Relaxed structures from a DFT study of As on Si's site next to Zn on Si's site in Si (Fd-3m)

They can include metastable forms and reference structures, such as a clean host or a free molecule. Learned potentials proposed many of the starting structures, and made any amorphous part.

A periodic cell (AsSi254Zn, net moment 1 μB), relaxed in DD-r2SCAN (8.5% exact exchange):
256
Lattice="-10.8755 10.8755 10.8755 10.8755 -10.8755 10.8755 10.8755 10.8755 -10.8755" pbc="T T T"
Si 9.517 9.516 -9.514
Si 10.876 8.157 -8.154
Si 8.158 10.875 -8.154
Si 9.514 6.796 -6.796
Si 6.796 9.516 -6.798
Si 5.437 5.44 -5.439
Si 10.875 5.438 -5.437
Si 8.155 8.157 -5.438
Si 5.439 10.876 -5.436
Si 4.08 4.091 -4.068
Si 9.514 4.078 -4.079
Si 6.796 6.798 -4.079
Si 12.234 6.795 -4.075
Si 4.079 9.517 -4.078
Si 9.515 9.514 -4.078
Si 6.8 12.236 -4.076
Si 5.435 2.718 -2.72
Si 2.717 5.445 -2.713
Si 8.153 5.436 -2.72
Si 13.596 5.421 -2.731
Si 5.437 8.157 -2.719
Si 10.873 8.157 -2.716
Si 2.719 10.876 -2.719
Si 8.162 10.875 -2.714
Si 5.438 13.595 -2.719
Si 4.078 1.359 -1.359
Si 14.952 1.359 -1.359
Si 20.39 1.358 -1.357
Si 1.361 4.079 -1.357
Si 6.794 4.076 -1.36
Si 12.23 4.075 -1.362
Si 17.672 4.075 -1.36
Si 4.079 6.801 -1.356
Si 9.513 6.792 -1.361
Si 14.933 6.782 -1.367
Si 1.359 9.517 -1.359
Si 6.797 9.517 -1.359
Si 4.077 12.236 -1.36
Si 1.361 14.96 -1.363
Si 12.251 9.484 -1.343
Si 0 -0.001 0.001
Si 16.312 0 0.001
Si 2.719 2.718 0.001
Si 8.142 2.705 -0.001
Si 13.591 2.717 -0.002
Si 19.032 2.717 0
Si 0.002 5.438 0
Si 5.436 5.436 0
Si 10.846 5.409 0
Si 16.307 5.433 -0.011
Si 13.581 8.091 0.017
Si 2.718 8.157 0.001
Si 8.155 8.154 -0.002
Si 0.001 10.879 -0.002
Si 5.437 10.877 -0.001
Si 10.888 10.856 0.005
Si 2.719 13.598 -0.002
Si 0.013 16.327 -0.001
Si 12.207 6.763 1.338
Si 4.077 -1.359 1.361
Si 9.513 -1.359 1.359
Si 14.953 -1.359 1.358
Si 1.362 1.356 1.361
Si 6.789 1.352 1.361
Si 12.232 1.358 1.358
Si 17.674 1.358 1.361
Si -1.352 4.071 1.357
Si 4.078 4.077 1.361
Si 9.496 4.058 1.358
Si 14.953 4.077 1.356
Si 1.36 6.796 1.361
Si 6.796 6.796 1.359
Si -1.358 9.517 1.356
Si 4.077 9.516 1.358
Si 9.51 9.516 1.361
Si 1.36 12.237 1.358
Si 6.794 12.238 1.359
Si -1.34 14.973 1.358
Si 4.077 14.956 1.359
Si 1.367 17.681 1.361
Si 5.435 -2.717 2.723
Si 10.873 -2.717 2.719
Si 16.313 -2.718 2.717
Si 2.719 -0.001 2.723
Si 8.153 -0.002 2.721
Si 13.596 0 2.716
Si 0.004 2.714 2.722
Si 5.437 2.718 2.722
Si 10.87 2.715 2.718
Si 16.311 2.717 2.717
Si -2.711 5.429 2.713
Si 2.719 5.435 2.721
Si 8.157 5.438 2.718
Si 13.582 5.431 2.71
Si 0.001 8.158 2.717
Si 5.436 8.156 2.717
Si 10.879 8.152 2.703
Si 2.718 10.874 2.716
Si 8.151 10.877 2.718
Si 0.004 13.599 2.718
Si 5.436 13.596 2.719
Si -2.72 16.313 2.718
Si 2.72 16.316 2.721
Si 4.077 -4.076 4.083
Si 9.51 -4.073 4.08
Si 14.954 -4.075 4.078
Si 1.359 -1.36 4.083
Si 6.794 -1.358 4.083
Si 12.239 -1.359 4.074
Si -1.357 1.358 4.082
Si 4.078 1.359 4.083
Si 9.514 1.357 4.079
Si 14.955 1.359 4.078
Si 1.36 4.075 4.082
Si 6.798 4.08 4.079
Si 12.233 4.073 4.077
Si -1.362 6.799 4.073
Si 4.077 6.797 4.078
Si 9.518 6.802 4.078
Si 14.947 6.799 4.057
Si 1.36 9.514 4.078
Si 6.794 9.516 4.078
Si 12.191 9.521 4.111
Si -1.355 12.236 4.077
Si 4.077 12.231 4.074
Si 9.5 12.241 4.082
Si 1.361 14.955 4.079
Si 5.435 -5.434 5.443
Si 10.869 -5.429 5.443
Si 2.718 -2.718 5.445
Si 8.153 -2.717 5.443
Si 13.595 -2.717 5.437
Si 0.004 0 5.446
Si 5.436 0 5.445
Si 10.882 0 5.431
Si -2.719 2.72 5.437
Si 2.719 2.715 5.446
Si 8.156 2.719 5.438
Si 13.593 2.716 5.437
Si -0.001 5.437 5.437
Si 5.437 5.439 5.437
Si 10.876 5.437 5.434
Si 16.309 5.437 5.433
Si -2.718 8.16 5.433
Si 2.718 8.154 5.439
Si 8.154 8.157 5.436
Si 0.002 10.876 5.437
Si 5.435 10.875 5.437
Si -2.719 13.594 5.434
Si 2.719 13.587 5.431
Si 8.147 13.6 5.443
Si 10.849 10.89 5.458
Si 9.512 -6.794 6.8
Si 6.79 -4.072 6.807
Si 12.236 -4.074 6.799
Si 4.08 -1.362 6.807
Si 9.527 -1.357 6.788
Si 1.369 1.349 6.813
Si 6.799 1.36 6.801
Si 12.236 1.359 6.796
Si -1.359 4.077 6.798
Si 4.08 4.079 6.798
Si 9.516 4.08 6.796
Si 14.951 4.077 6.795
Si -4.082 6.801 6.788
Si 1.358 6.794 6.8
Si 6.796 6.798 6.797
Si 12.233 6.803 6.789
Si -6.8 9.518 6.798
Si -1.359 9.518 6.795
Si 4.077 9.515 6.798
Si 9.503 9.514 6.807
Si -4.085 12.236 6.789
Si 1.36 12.234 6.796
Si 6.792 12.234 6.799
Si 4.076 14.943 6.788
Si 8.173 -0.002 8.144
Si 10.87 -8.152 8.162
Si 8.154 -5.435 8.159
Si 5.435 -2.716 8.176
Si 10.877 -2.717 8.156
Si 2.73 -0.011 8.183
Si 0.004 2.715 8.16
Si 5.437 2.721 8.159
Si 10.879 2.721 8.155
Si -2.721 5.439 8.152
Si 2.719 5.432 8.161
Si 8.158 5.441 8.155
Si 13.595 5.443 8.151
Si -5.438 8.156 8.155
Si -0.001 8.156 8.156
Si 5.436 8.156 8.157
Si 10.876 8.159 8.155
Si -8.159 10.877 8.158
Si -2.725 10.874 8.151
Si 2.718 10.875 8.157
Si 8.149 10.877 8.163
Si -0.003 13.591 8.155
Si 5.435 13.593 8.156
Si 9.519 -4.078 9.515
Si 6.812 -1.339 9.509
Si 4.11 1.343 9.533
Si -1.35 1.357 9.525
Si 9.519 1.364 9.513
Si -4.079 4.079 9.514
Si 1.362 4.068 9.525
Si 6.802 4.081 9.515
Si -6.797 6.798 9.514
Si -1.361 6.797 9.514
Si 4.077 6.797 9.516
Si 9.518 6.8 9.515
Si -9.516 9.516 9.517
Si -4.08 9.515 9.514
Si 1.357 9.517 9.515
Si 6.793 9.515 9.52
Si -1.366 12.233 9.512
Si 8.161 -2.713 10.865
Si 5.503 0.013 10.892
Si -2.719 2.718 10.875
Si 2.738 2.706 10.881
Si 8.185 2.748 10.876
Si -5.438 5.438 10.875
Si 0 5.437 10.875
Si 5.44 5.439 10.873
Si -8.153 8.16 10.876
Si -2.72 8.156 10.875
Si 2.717 8.157 10.874
Si 8.158 8.158 10.876
Si -5.442 10.871 10.876
Si -0.004 10.875 10.874
Zn 4.09 -1.371 12.145
Si 6.807 -4.088 12.217
Si 1.323 1.395 12.243
Si 6.831 1.387 12.214
Si -1.372 4.09 12.233
Si 4.078 4.084 12.237
Si -4.084 6.802 12.235
Si 1.356 6.8 12.234
Si 6.798 6.798 12.235
Si 5.482 -2.763 13.603
As 2.71 0.008 13.613
Si 8.163 0.012 13.586
Si -0.023 2.741 13.609
Si 5.442 2.715 13.579
Si -2.727 5.445 13.597
Si 2.717 5.443 13.594
Si 6.795 -6.795 14.948
Si 6.795 -1.353 14.933
Si 4.073 1.403 14.987
Si -4.084 4.083 14.956
Si 1.353 4.094 14.957
Si 6.792 4.075 14.954
Si 2.725 -2.712 16.304
Si 5.431 -0.007 16.304
Si 2.704 2.745 16.334
Si 1.354 1.364 17.681

A periodic cell (AsSi254Zn, charge -1), relaxed in DD-r2SCAN (8.5% exact exchange):
256
Lattice="-10.8755 10.8755 10.8755 10.8755 -10.8755 10.8755 10.8755 10.8755 -10.8755" pbc="T T T"
Si 9.515 9.516 -9.515
Si 10.874 8.156 -8.155
Si 8.156 10.877 -8.157
Si 12.235 9.514 -6.794
Si 10.875 5.437 -5.438
Si 8.147 8.157 -5.447
Si 5.438 10.877 -5.437
Si 5.432 16.298 -5.423
Si 4.079 4.087 -4.069
Si 6.795 6.796 -4.08
Si 12.232 6.794 -4.076
Si 4.078 9.517 -4.078
Si 9.505 9.512 -4.091
Si 6.8 12.234 -4.074
Si 4.082 14.941 -4.067
Si 10.875 2.718 -2.719
Si 16.312 2.724 -2.716
Si 2.717 5.443 -2.713
Si 8.155 5.437 -2.72
Si 13.601 5.429 -2.727
Si 5.438 8.157 -2.719
Si 10.861 8.162 -2.734
Si 2.716 10.875 -2.718
Si 8.162 10.873 -2.716
Si 5.437 13.585 -2.71
Si 4.077 1.359 -1.359
Si 14.952 1.363 -1.358
Si 20.387 1.361 -1.355
Si 1.357 4.082 -1.355
Si 6.795 4.076 -1.361
Si 12.232 4.08 -1.362
Si 4.078 6.801 -1.356
Si 9.518 6.793 -1.363
Si 14.923 6.799 -1.358
Si 6.799 9.515 -1.359
Si 12.235 9.481 -1.369
Si 4.077 12.229 -1.354
Si -0.001 0 0.001
Si 10.874 0.002 0
Si 16.312 0.003 0.001
Si 2.718 2.719 0.001
Si 8.147 2.71 0.001
Si 13.594 2.725 0.001
Si 5.438 5.437 0
Si 10.861 5.423 0.006
Si 2.715 8.157 0.001
Si 8.159 8.154 -0.003
Si 13.581 8.153 -0.003
Si 5.437 10.872 0.002
Si 10.89 10.856 -0.004
Si 2.717 13.595 0
Si 0.009 16.322 0.001
Si 12.235 6.787 1.324
Si 4.079 -1.36 1.361
Si 9.515 -1.358 1.36
Si 14.954 -1.358 1.359
Si 1.364 1.354 1.361
Si 6.791 1.354 1.36
Si 12.235 1.363 1.358
Si 17.671 1.363 1.361
Si -1.352 4.07 1.364
Si 4.078 4.079 1.361
Si 9.505 4.066 1.355
Si 14.954 4.088 1.359
Si 1.355 6.798 1.361
Si 6.799 6.798 1.359
Si 4.076 9.515 1.359
Si 9.517 9.516 1.359
Si 1.355 12.234 1.357
Si 6.796 12.235 1.36
Si -1.347 14.965 1.355
Si 4.077 14.954 1.359
Si 1.364 17.678 1.36
Si 5.437 -2.718 2.722
Si 10.875 -2.718 2.719
Si 2.721 -0.003 2.722
Si 8.156 0 2.721
Si 13.597 0.003 2.716
Si 0.006 2.713 2.719
Si 5.438 2.72 2.721
Si 10.876 2.721 2.719
Si 16.312 2.725 2.719
Si -2.711 5.429 2.712
Si 2.716 5.438 2.719
Si 8.162 5.44 2.717
Si 13.597 5.454 2.716
Si -0.007 8.157 2.719
Si 5.437 8.159 2.716
Si 10.89 8.152 2.699
Si 2.716 10.873 2.716
Si 8.156 10.874 2.718
Si -0.003 13.594 2.719
Si 5.436 13.595 2.719
Si 2.719 16.314 2.721
Si 4.077 -4.078 4.082
Si 9.512 -4.074 4.08
Si 14.953 -4.078 4.079
Si 6.796 -1.358 4.082
Si 12.239 -1.358 4.074
Si 17.667 -1.359 4.073
Si -1.357 1.358 4.08
Si 4.08 1.359 4.082
Si 9.518 1.361 4.077
Si 14.955 1.363 4.078
Si -4.076 4.08 4.081
Si 1.36 4.076 4.08
Si 6.8 4.083 4.077
Si 12.243 4.085 4.07
Si -1.362 6.794 4.081
Si 4.077 6.803 4.073
Si 9.526 6.805 4.075
Si -4.069 9.481 4.078
Si 1.355 9.514 4.078
Si 6.796 9.517 4.079
Si 12.208 9.521 4.105
Si -1.367 12.227 4.07
Si 4.076 12.23 4.074
Si 9.507 12.238 4.082
Si 1.357 14.951 4.077
Si -1.364 17.669 4.077
Si 5.437 -5.435 5.443
Si 10.871 -5.433 5.442
Si 2.719 -2.718 5.444
Si 8.154 -2.718 5.443
Si 13.594 -2.718 5.438
Si 0 0 5.44
Si 5.437 -0.001 5.444
Si 10.881 0 5.432
Si -2.719 2.718 5.438
Si 2.719 2.718 5.44
Si 8.157 2.719 5.437
Si 13.594 2.721 5.437
Si 0 5.437 5.438
Si 5.437 5.447 5.429
Si 10.879 5.438 5.434
Si 2.717 8.156 5.439
Si 8.158 8.157 5.436
Si -0.003 10.875 5.437
Si 5.436 10.876 5.438
Si -2.72 13.59 5.434
Si 2.719 13.588 5.432
Si -2.704 8.162 5.452
Si 10.858 10.884 5.455
Si 9.511 -6.792 6.802
Si 6.788 -4.07 6.808
Si 12.233 -4.074 6.801
Si 4.079 -1.36 6.807
Si 9.524 -1.355 6.789
Si 1.367 1.351 6.804
Si 6.8 1.362 6.799
Si 12.236 1.361 6.795
Si -1.357 4.076 6.8
Si 4.082 4.089 6.785
Si 9.518 4.081 6.795
Si -4.075 6.793 6.795
Si 1.36 6.793 6.802
Si 6.798 6.798 6.795
Si 12.238 6.805 6.787
Si -6.797 9.516 6.796
Si -1.347 9.512 6.808
Si 4.077 9.516 6.798
Si 9.507 9.515 6.806
Si -4.087 12.231 6.787
Si 1.357 12.233 6.795
Si 6.793 12.237 6.801
Si 4.074 14.945 6.789
Si -1.362 14.951 6.795
Si 8.165 -0.007 8.148
Si 5.432 2.733 8.142
Si 10.871 -8.153 8.162
Si 8.151 -5.433 8.162
Si 5.433 -2.715 8.178
Si 10.87 -2.718 8.159
Si 2.722 -0.003 8.173
Si 0.004 2.715 8.158
Si 10.876 2.719 8.156
Si -2.718 5.437 8.158
Si 2.72 5.432 8.159
Si 8.157 5.439 8.156
Si 13.596 5.44 8.151
Si -5.435 8.154 8.154
Si 0.009 8.157 8.166
Si 5.437 8.156 8.156
Si 10.877 8.157 8.155
Si -8.156 10.874 8.157
Si -2.722 10.874 8.151
Si 2.719 10.877 8.157
Si 8.151 10.877 8.162
Si -5.438 13.592 8.155
Si 6.788 -6.787 9.525
Si 9.505 -4.07 9.525
Si 12.231 -1.358 9.517
Si 6.795 -1.329 9.518
Si -1.35 1.356 9.524
Si 4.113 1.359 9.506
Si 9.514 1.362 9.513
Si -4.077 4.076 9.518
Si 1.363 4.068 9.524
Si 6.801 4.076 9.512
Si 12.236 4.083 9.513
Si -6.797 6.798 9.514
Si -1.358 6.796 9.518
Si 4.079 6.795 9.517
Si 9.518 6.798 9.515
Si -9.517 9.517 9.517
Si -4.079 9.515 9.514
Si 1.364 9.517 9.522
Si 6.793 9.516 9.52
Si -1.364 12.234 9.513
Si 8.154 -8.152 10.876
Si 5.433 -5.417 10.88
Si 10.87 -5.435 10.876
Si 8.135 -2.715 10.88
Si 5.44 0.013 10.873
Si 10.869 -0.001 10.876
Si -2.718 2.716 10.876
Si 2.738 2.704 10.872
Si 8.171 2.733 10.881
Si -5.438 5.437 10.875
Si 0.002 5.436 10.876
Si 5.44 5.435 10.873
Si -8.154 8.159 10.876
Si -2.719 8.157 10.875
Si 2.722 8.156 10.878
Si 8.157 8.156 10.876
Si -5.44 10.872 10.876
Zn 4.137 -1.419 12.176
Si 9.506 -1.36 12.234
Si 1.332 1.386 12.24
Si 6.807 1.359 12.2
Si -1.369 4.087 12.234
Si 4.078 4.077 12.235
Si -4.082 6.801 12.235
Si 1.359 6.798 12.236
Si 6.796 6.795 12.234
Si 6.795 -4.077 12.265
Si 5.44 -2.722 13.608
As 2.721 -0.003 13.592
Si 8.14 -0.003 13.591
Si -0.017 2.735 13.603
Si 5.441 2.704 13.575
Si -2.725 5.443 13.596
Si 2.72 5.438 13.593
Si 8.154 5.432 13.593
Si 5.435 8.156 13.591
Si 4.113 -4.088 14.953
Si 4.073 1.386 14.981
Si -4.083 4.082 14.956
Si 1.356 4.087 14.957
Si 6.789 4.068 14.95
Si 2.738 -2.723 16.298
Si 5.441 -0.02 16.298
Si -2.724 2.723 16.318
Si 2.71 2.735 16.33
Si 5.437 5.436 16.311
Si 1.356 1.362 17.682

A periodic cell (AsSi254Zn, charge +1, net moment 2 μB), relaxed in r2SCAN:
256
Lattice="-10.8885 10.8885 10.8885 10.8885 -10.8885 10.8885 10.8885 10.8885 -10.8885" pbc="T T T"
Si 9.526 9.527 -9.525
Si 10.893 8.173 -8.167
Si 8.165 10.889 -8.166
Si 9.536 6.815 -6.802
Si 6.804 9.528 -6.806
Si 6.804 14.97 -6.805
Si 10.89 5.445 -5.445
Si 16.33 5.444 -5.444
Si 5.447 5.453 -5.44
Si 8.165 8.169 -5.445
Si 8.165 13.61 -5.444
Si 5.444 16.329 -5.443
Si 4.087 4.1 -4.066
Si 9.531 4.086 -4.08
Si 6.807 6.81 -4.08
Si 12.25 6.804 -4.086
Si 4.081 9.528 -4.083
Si 9.524 9.529 -4.086
Si 6.8 12.25 -4.087
Si 4.081 14.97 -4.082
Si 5.447 2.726 -2.713
Si 10.89 2.721 -2.721
Si 16.33 2.722 -2.722
Si 8.164 5.443 -2.723
Si 13.607 5.437 -2.729
Si 2.721 5.461 -2.705
Si 5.442 8.169 -2.721
Si 10.881 8.16 -2.731
Si 2.721 10.889 -2.722
Si 8.157 10.887 -2.729
Si 5.443 13.61 -2.722
Si 4.084 1.363 -1.358
Si 9.536 1.364 -1.351
Si 14.971 1.36 -1.361
Si 20.412 1.358 -1.357
Si 1.363 4.082 -1.361
Si 6.807 4.086 -1.356
Si 12.25 4.079 -1.362
Si 17.693 4.082 -1.361
Si 4.085 6.815 -1.351
Si 9.524 6.803 -1.363
Si 14.973 6.792 -1.374
Si 1.361 9.527 -1.361
Si 6.8 9.529 -1.362
Si 12.242 9.521 -1.377
Si 4.081 12.25 -1.361
Si 9.513 12.252 -1.374
Si 6.803 14.972 -1.361
Si 4.079 17.691 -1.357
Si -0.001 0.001 0.002
Si 5.443 -0.001 0.004
Si 10.893 -0.001 0.007
Si 16.333 0.001 -0.002
Si 2.72 2.722 0.004
Si 8.165 2.721 0.003
Si 13.61 2.72 0
Si -0.002 5.445 0.002
Si 5.442 5.445 0.003
Si 10.881 5.435 -0.006
Si 16.33 5.443 0
Si 13.591 8.14 -0.026
Si 2.72 8.172 0.007
Si 8.156 8.16 -0.006
Si 0 10.889 0
Si 5.441 10.889 0
Si 10.861 10.87 -0.026
Si 2.722 13.612 -0.002
Si 8.164 13.609 0
Si 0.001 16.334 -0.001
Si 4.082 -1.362 1.363
Si 9.526 -1.359 1.361
Si 14.971 -1.36 1.36
Si 1.359 1.362 1.363
Si 6.804 1.36 1.362
Si 12.252 1.362 1.365
Si 17.692 1.359 1.362
Si 4.081 4.083 1.362
Si 9.525 4.079 1.363
Si 14.971 4.08 1.36
Si 1.361 6.805 1.361
Si 6.8 6.804 1.363
Si 12.242 6.789 1.356
Si -1.36 9.527 1.361
Si 4.083 9.531 1.365
Si 9.51 9.521 1.355
Si 1.361 12.25 1.36
Si 6.801 12.25 1.36
Si -1.362 14.971 1.364
Si 4.08 14.971 1.362
Si 1.359 17.693 1.363
Si 5.444 -2.724 2.723
Si 10.887 -2.721 2.723
Si 16.331 -2.719 2.722
Si 2.722 0.001 2.722
Si 8.165 0 2.723
Si 13.61 0 2.723
Si -0.003 2.723 2.723
Si 5.441 2.72 2.722
Si 10.887 2.72 2.723
Si 16.331 2.722 2.723
Si 2.721 5.444 2.723
Si 8.157 5.436 2.721
Si 13.607 5.438 2.72
Si 10.861 8.14 2.704
Si 0 8.166 2.723
Si 5.441 8.166 2.723
Si -2.719 10.891 2.725
Si 2.721 10.889 2.723
Si 8.159 10.886 2.72
Si 0.002 13.61 2.722
Si 5.443 13.611 2.723
Si -2.707 16.349 2.723
Si 2.722 16.333 2.723
Si 4.082 -4.084 4.083
Si 9.523 -4.08 4.08
Si 14.973 -4.08 4.086
Si 1.363 -1.358 4.084
Si 6.803 -1.361 4.082
Si 12.247 -1.36 4.084
Si -1.363 1.361 4.083
Si 4.082 1.361 4.083
Si 9.526 1.36 4.084
Si 14.97 1.36 4.083
Si 1.36 4.082 4.082
Si 6.8 4.079 4.085
Si 12.247 4.08 4.084
Si -1.359 6.802 4.08
Si 4.081 6.805 4.084
Si 9.513 6.792 4.086
Si 14.968 6.796 4.081
Si -4.083 9.533 4.086
Si 1.361 9.526 4.084
Si 6.801 9.526 4.084
Si 12.203 9.482 4.078
Si 4.081 12.249 4.083
Si 9.517 12.247 4.081
Si -1.359 12.252 4.086
Si -4.068 14.988 4.088
Si 1.361 14.971 4.083
Si 6.802 14.972 4.083
Si 10.882 -5.438 5.448
Si 2.721 -2.723 5.443
Si 8.163 -2.72 5.447
Si 13.609 -2.719 5.444
Si -0.002 0.001 5.443
Si 5.443 0 5.444
Si 10.885 0.001 5.446
Si 16.33 0 5.443
Si 2.721 2.722 5.444
Si 8.165 2.722 5.444
Si 13.609 2.722 5.445
Si 0.001 5.442 5.447
Si 5.443 5.444 5.444
Si 10.887 5.443 5.443
Si -2.717 8.161 5.448
Si 2.722 8.164 5.446
Si 8.164 8.166 5.443
Si 0.002 10.888 5.444
Si 5.443 10.889 5.445
Si -2.714 13.615 5.449
Si 2.721 13.609 5.443
Si 8.162 13.611 5.445
Si -5.399 10.879 5.491
Si 6.804 -4.084 6.804
Si 12.251 -4.083 6.805
Si 4.083 -1.362 6.802
Si 9.524 -1.362 6.807
Si 1.358 1.362 6.802
Si 6.804 1.36 6.804
Si 12.248 1.359 6.805
Si -1.363 4.083 6.804
Si 4.081 4.083 6.804
Si 9.525 4.082 6.806
Si -4.086 6.805 6.804
Si 1.359 6.803 6.807
Si 6.803 6.804 6.806
Si 12.246 6.809 6.801
Si -6.804 9.533 6.807
Si -1.362 9.53 6.805
Si 4.08 9.528 6.805
Si 9.53 9.525 6.801
Si 1.361 12.249 6.806
Si 6.802 12.249 6.806
Si -4.068 12.254 6.822
Si 4.083 14.967 6.802
Si 10.882 -8.163 8.173
Si 8.164 -5.443 8.168
Si 5.441 -2.722 8.166
Si 10.886 -2.72 8.168
Si 2.719 -0.002 8.16
Si 8.161 0.001 8.17
Si -0.002 2.72 8.166
Si 5.444 2.723 8.164
Si 10.889 2.724 8.164
Si -2.723 5.443 8.168
Si 2.722 5.44 8.17
Si 8.166 5.445 8.165
Si 13.61 5.447 8.163
Si -5.442 8.161 8.173
Si 0.001 8.165 8.168
Si 5.445 8.168 8.164
Si 10.889 8.168 8.166
Si -8.165 10.891 8.171
Si -2.707 10.888 8.184
Si 2.722 10.888 8.167
Si 8.168 10.889 8.163
Si 9.527 -4.085 9.527
Si 6.799 -1.364 9.531
Si 4.08 1.359 9.519
Si 9.53 1.358 9.525
Si 1.357 4.078 9.531
Si 6.802 4.081 9.528
Si 12.248 4.084 9.526
Si -1.364 6.806 9.527
Si 4.079 6.809 9.525
Si 9.525 6.804 9.528
Si -9.529 9.527 9.53
Si -4.085 9.53 9.528
Si 1.36 9.529 9.527
Si 6.805 9.527 9.526
Si 8.163 -8.165 10.891
Si 8.164 -2.72 10.891
Si 5.437 0.011 10.893
Si 2.732 2.716 10.893
Si 8.171 2.725 10.883
Si -5.444 5.442 10.891
Si 0.001 5.443 10.891
Si 5.446 5.451 10.883
Si -8.167 8.166 10.89
Si -2.722 8.165 10.891
Si 2.721 8.168 10.889
Si 8.166 8.168 10.888
Si 9.524 -6.804 12.25
Si 6.799 -4.08 12.248
Si 4.076 -1.406 12.205
Si 1.315 1.355 12.205
Si -1.359 4.078 12.248
Si -4.083 6.803 12.249
Si 1.359 6.807 12.25
Si 6.805 1.364 12.255
Si 4.085 4.084 12.255
Si 6.803 6.805 12.253
Si 8.161 -5.441 13.612
Si 5.437 -2.718 13.622
As 2.706 -0.015 13.596
Si 0.003 2.716 13.622
Si 5.489 2.768 13.602
Si -2.721 5.44 13.612
Si 2.724 5.448 13.614
Zn 4.108 1.387 14.998
Si 1.365 4.084 14.975
Si 2.732 -2.718 16.327
Si 0.003 0.011 16.327
Si 2.712 2.768 16.379
Si 1.365 1.364 17.695
Si -1.362 4.081 17.692
